Relaxed structures from a DFT study of an adlayer of CH3C on Rh(111)

They can include metastable forms and reference structures, such as a clean host or a free molecule. Learned potentials proposed many of the starting structures, and made any amorphous part.

A slab (C24H36Rh64), relaxed in rev-vdW-DF2 with the first 32 atoms held:
124
Lattice="10.7803 0 0 -5.3901 9.336 0 0 0 22.5" pbc="T T F"
Rh 0 1.556 6
Rh 2.695 1.556 6
Rh 5.39 1.556 6
Rh 8.085 1.556 6
Rh -1.347 3.89 6
Rh 1.347 3.89 6
Rh 4.043 3.89 6
Rh 6.738 3.89 6
Rh -2.695 6.224 6
Rh 0 6.224 6
Rh 2.695 6.224 6
Rh 5.39 6.224 6
Rh -4.043 8.558 6
Rh -1.348 8.558 6
Rh 1.348 8.558 6
Rh 4.043 8.558 6
Rh 1.347 0.778 8.2
Rh 4.043 0.778 8.2
Rh 6.738 0.778 8.2
Rh 9.433 0.778 8.2
Rh 0 3.112 8.2
Rh 2.695 3.112 8.2
Rh 5.39 3.112 8.2
Rh 8.085 3.112 8.2
Rh -1.347 5.446 8.2
Rh 1.347 5.446 8.2
Rh 4.043 5.446 8.2
Rh 6.738 5.446 8.2
Rh -2.695 7.78 8.2
Rh 0 7.78 8.2
Rh 2.695 7.78 8.2
Rh 5.39 7.78 8.2
Rh -0.022 9.32 10.347
Rh 0.002 0.004 10.373
Rh -1.342 2.34 10.376
Rh 1.352 2.339 10.37
Rh 4.013 2.318 10.376
Rh 6.734 2.323 10.373
Rh -2.683 4.676 10.39
Rh 0.008 4.673 10.401
Rh 2.672 4.663 10.352
Rh 5.381 4.659 10.37
Rh -4.031 6.993 10.377
Rh -1.333 7.006 10.39
Rh 1.341 6.996 10.359
Rh 4.04 6.989 10.368
Rh -2.696 9.33 10.372
Rh 2.688 9.328 10.36
Rh 5.382 1.609 12.594
Rh 4.057 3.9 12.599
Rh 2.736 6.251 12.583
Rh 1.353 8.636 12.564
Rh 2.649 1.527 12.709
Rh 0.01 1.566 12.744
Rh 8.139 1.562 12.718
Rh -1.384 3.872 12.707
Rh -2.646 6.231 12.747
Rh 5.444 6.24 12.704
Rh -4.094 8.52 12.701
Rh 4.056 8.581 12.694
Rh 1.369 3.897 12.796
Rh 6.721 3.888 12.817
Rh 0.053 6.249 12.848
Rh -1.34 8.579 12.794
C 5.501 0.148 13.893
C 5.234 3.051 13.94
C 2.852 4.763 13.906
C 1.569 7.198 13.879
C -2.805 9.305 13.949
C 9.47 0.773 13.983
C 1.36 2.299 14.021
C 8.103 3.065 14.026
C -0.092 4.61 13.987
C 6.801 5.518 13.998
C 5.307 7.733 13.991
C -1.357 7 14.07
C 1.98 7.514 15.272
C 5.57 0.299 15.359
C 4.966 3.034 15.392
C -0.347 4.456 15.431
C 2.881 4.9 15.38
H 2.164 8.583 15.356
C -3.079 9.115 15.386
C 9.625 0.842 15.453
C 1.528 2.352 15.509
H 3.989 2.569 15.537
C 7.87 2.909 15.496
C 6.96 5.594 15.465
H 2.919 7.028 15.458
C 5.068 7.545 15.458
H 1.334 0.177 15.621
H 6.437 0.908 15.624
C -1.19 7.064 15.558
H -3.122 8.053 15.59
H 4.676 0.795 15.735
H 7.64 1.873 15.732
H -0.388 3.402 15.685
H -1.321 4.867 15.66
H 3.708 5.535 15.703
H 4.946 6.486 15.669
H 10.522 0.323 15.769
H -1.033 1.869 15.775
H 2.518 2.002 15.803
H 7.019 3.485 15.809
H 4.923 4.042 15.796
H -2.905 5.093 15.762
H 1.963 5.346 15.753
H -3.729 6.622 15.797
H -0.21 6.7 15.845
H 4.157 8.03 15.776
H 1.439 3.357 15.882
H 3.016 3.974 15.916
H -1.263 8.072 15.933
H 0.293 8.72 15.919
H 8.791 0.42 16.036
H 5.655 2.476 16.013
H 3.023 0.226 16.097
H 0.817 1.771 16.095
H 0.365 4.934 16.12
H 6.153 5.153 16.065
H 1.325 7.205 16.101
H 5.843 7.902 16.142
H 8.675 3.201 16.172
H -1.904 6.496 16.151

A slab (C24H36Rh64), relaxed in rev-vdW-DF2 with the first 32 atoms held:
124
Lattice="10.7803 0 0 -5.3901 9.336 0 0 0 22.5" pbc="T T F"
Rh 0 1.556 6
Rh 2.695 1.556 6
Rh 5.39 1.556 6
Rh 8.085 1.556 6
Rh -1.347 3.89 6
Rh 1.347 3.89 6
Rh 4.043 3.89 6
Rh 6.738 3.89 6
Rh -2.695 6.224 6
Rh 0 6.224 6
Rh 2.695 6.224 6
Rh 5.39 6.224 6
Rh -4.043 8.558 6
Rh -1.348 8.558 6
Rh 1.348 8.558 6
Rh 4.043 8.558 6
Rh 1.347 0.778 8.2
Rh 4.043 0.778 8.2
Rh 6.738 0.778 8.2
Rh 9.433 0.778 8.2
Rh 0 3.112 8.2
Rh 2.695 3.112 8.2
Rh 5.39 3.112 8.2
Rh 8.085 3.112 8.2
Rh -1.347 5.446 8.2
Rh 1.347 5.446 8.2
Rh 4.043 5.446 8.2
Rh 6.738 5.446 8.2
Rh -2.695 7.78 8.2
Rh 0 7.78 8.2
Rh 2.695 7.78 8.2
Rh 5.39 7.78 8.2
Rh 0.007 0.007 10.374
Rh 2.702 0.005 10.401
Rh -1.336 2.333 10.375
Rh 1.361 2.339 10.394
Rh 4.031 2.326 10.359
Rh 6.731 2.321 10.361
Rh -2.689 4.675 10.374
Rh 0.007 4.673 10.401
Rh 2.676 4.659 10.351
Rh 5.38 4.654 10.354
Rh -4.031 7.001 10.375
Rh -1.334 7.007 10.394
Rh 1.336 6.994 10.359
Rh 4.036 6.989 10.361
Rh -0.019 9.327 10.351
Rh 2.685 9.322 10.354
Rh 5.41 1.592 12.583
Rh 4.054 3.942 12.58
Rh 2.716 6.26 12.583
Rh 1.359 8.61 12.58
Rh 8.121 1.556 12.674
Rh -1.402 3.855 12.7
Rh 6.752 3.918 12.673
Rh 5.426 6.224 12.674
Rh -4.098 8.523 12.701
Rh 4.057 8.586 12.673
Rh 0.026 1.558 12.77
Rh 1.339 3.892 12.823
Rh -2.669 6.226 12.77
Rh -1.356 8.56 12.823
Rh 2.722 1.566 12.871
Rh 0.027 6.234 12.871
C 5.525 0.117 13.899
C 4.242 2.499 13.901
C 2.83 4.785 13.899
C 1.547 7.167 13.901
C 9.439 0.778 13.97
C 7.99 3.053 13.967
C -0.138 4.591 13.997
C 6.744 5.446 13.97
C 5.295 7.721 13.967
C -2.833 9.259 13.997
C 1.305 2.311 14.097
C -1.39 6.979 14.097
C 4.644 2.747 15.31
C 1.949 7.415 15.31
C 5.536 0.155 15.378
C 9.528 0.829 15.448
C 7.697 2.857 15.42
C -0.452 4.399 15.425
C 2.841 4.823 15.378
C 6.833 5.497 15.448
C 5.001 7.525 15.42
H 2.142 8.476 15.45
C -3.147 9.067 15.425
H 5.574 2.244 15.488
H 4.837 3.809 15.45
H 2.879 6.912 15.488
H 1.263 0.147 15.62
H 7.531 1.801 15.608
C 1.413 2.331 15.594
H -0.521 3.339 15.638
H -1.432 4.815 15.619
H 4.836 6.468 15.607
C -1.282 6.999 15.594
H -3.216 8.007 15.638
H 6.788 3.364 15.7
H 4.093 8.032 15.7
H 10.419 0.321 15.803
H 4.615 0.575 15.775
H 6.374 0.729 15.79
H 9.604 1.853 15.797
H 2.942 3.845 15.808
H 7.724 4.989 15.803
H 1.92 5.243 15.775
H 3.679 5.397 15.79
H 6.909 6.521 15.797
H 0.247 8.513 15.808
H 2.38 1.953 15.916
H -0.315 6.621 15.916
H 8.677 0.379 15.985
H 1.322 3.322 16.01
H 5.982 5.047 15.984
H -1.373 7.99 16.01
H 0.669 1.74 16.122
H 3.971 2.408 16.112
H 8.452 3.186 16.14
H -2.026 6.408 16.122
H 1.276 7.075 16.112
H 5.757 7.853 16.14
H 2.935 0.178 16.157
H 0.239 4.846 16.157
